Relaxed surfaces of TiW7 (P4/mmm)

Miller indices refer to the conventional cell with roughly a = 4.5 Å, c = 6.4 Å. A slab's termination, or an adsorbate's site, needn't be the most stable one. Unless it was free, the lattice is the bulk crystal's, which may come from another functional.

A (100) slab (2 Ti and 14 W atoms), relaxed in r2SCAN with the first 8 atoms held:
16
Lattice="4.4739 0 0 0 6.3259 0 0 0 21.4509" pbc="T T F"
Ti 0 0 6.1
W 2.237 1.613 6.199
W 0 3.163 6.233
W 2.237 4.713 6.199
W 2.237 0 8.357
W 0 1.586 8.357
W 2.237 3.163 8.357
W 0 4.74 8.357
Ti 0 0 10.598
W 2.237 1.589 10.61
W 0 3.163 10.614
W 2.237 4.737 10.61
W 2.237 0 12.74
W 0 1.589 12.798
W 2.237 3.163 12.771
W 0 4.737 12.798

A (100) slab with H added as an adsorbate (1 H, 4 Ti and 28 W atoms), relaxed in r2SCAN with the first 16 atoms held:
33
Lattice="4.4739 6.3259 0 -4.4739 6.3259 0 0 0 21.4509" pbc="T T F"
W 0 1.59 6.167
W -2.237 3.163 6.197
W 2.237 3.163 6.197
W 0 4.736 6.167
W -2.237 6.326 6.223
W 2.237 6.326 6.223
W 0 7.916 6.167
W 0 11.062 6.167
Ti 0 0 8.357
W 0 3.163 8.357
W -2.237 4.74 8.357
W 2.237 4.74 8.357
Ti 0 6.326 8.357
W -2.237 7.912 8.357
W 2.237 7.912 8.357
W 0 9.489 8.357
W 0.001 1.579 10.608
W 0.006 4.748 10.601
W -2.235 6.323 10.626
W 2.234 6.329 10.627
W -0.002 7.905 10.602
W -2.234 9.491 10.601
W 2.237 9.486 10.604
W 0.001 11.075 10.604
W 0.009 9.495 12.727
W 0.026 3.153 12.75
W -2.245 4.704 12.759
W 2.229 4.703 12.765
W -2.201 7.939 12.757
W 2.231 7.939 12.768
Ti 0.005 0.008 12.897
Ti 0.006 6.307 12.876
H -0.705 1.681 13.883

A (100) slab with H added as an adsorbate (1 H, 4 Ti and 28 W atoms), relaxed in r2SCAN with the first 16 atoms held:
33
Lattice="4.4739 6.3259 0 -4.4739 6.3259 0 0 0 21.4509" pbc="T T F"
W 0 1.59 6.167
W -2.237 3.163 6.197
W 2.237 3.163 6.197
W 0 4.736 6.167
W -2.237 6.326 6.223
W 2.237 6.326 6.223
W 0 7.916 6.167
W 0 11.062 6.167
Ti 0 0 8.357
W 0 3.163 8.357
W -2.237 4.74 8.357
W 2.237 4.74 8.357
Ti 0 6.326 8.357
W -2.237 7.912 8.357
W 2.237 7.912 8.357
W 0 9.489 8.357
W 0.002 1.576 10.605
W -2.234 3.164 10.597
W 0.001 4.746 10.605
W -2.234 6.326 10.625
W 2.235 6.326 10.626
W 0.001 7.906 10.605
W -2.234 9.487 10.597
W 0.002 11.076 10.605
W -0.002 3.162 12.732
W -0.002 9.49 12.732
W -2.231 4.72 12.787
W 2.241 4.673 12.759
W -2.231 7.932 12.787
W 2.241 7.979 12.759
Ti 0.052 6.326 12.876
Ti 4.438 6.326 12.875
H -2.706 6.326 13.812

A (100) slab with H added as an adsorbate (1 H, 4 Ti and 28 W atoms), relaxed in r2SCAN with the first 16 atoms held:
33
Lattice="4.4739 6.3259 0 -4.4739 6.3259 0 0 0 21.4509" pbc="T T F"
W 0 1.59 6.167
W -2.237 3.163 6.197
W 2.237 3.163 6.197
W 0 4.736 6.167
W -2.237 6.326 6.223
W 2.237 6.326 6.223
W 0 7.916 6.167
W 0 11.062 6.167
Ti 0 0 8.357
W 0 3.163 8.357
W -2.237 4.74 8.357
W 2.237 4.74 8.357
Ti 0 6.326 8.357
W -2.237 7.912 8.357
W 2.237 7.912 8.357
W 0 9.489 8.357
W 0.002 1.577 10.607
W 2.237 3.166 10.594
W -0.002 4.749 10.607
W -2.237 6.326 10.624
W 2.237 6.326 10.63
W -0.002 7.903 10.607
W 2.237 9.486 10.594
W 0.002 11.075 10.607
W 0 3.163 12.733
W 0 9.489 12.733
W -2.237 4.696 12.782
W 2.237 4.688 12.757
W -2.237 7.956 12.782
W 2.237 7.964 12.757
Ti 0.021 6.326 12.891
Ti 4.452 6.326 12.891
H -2.237 6.326 13.839
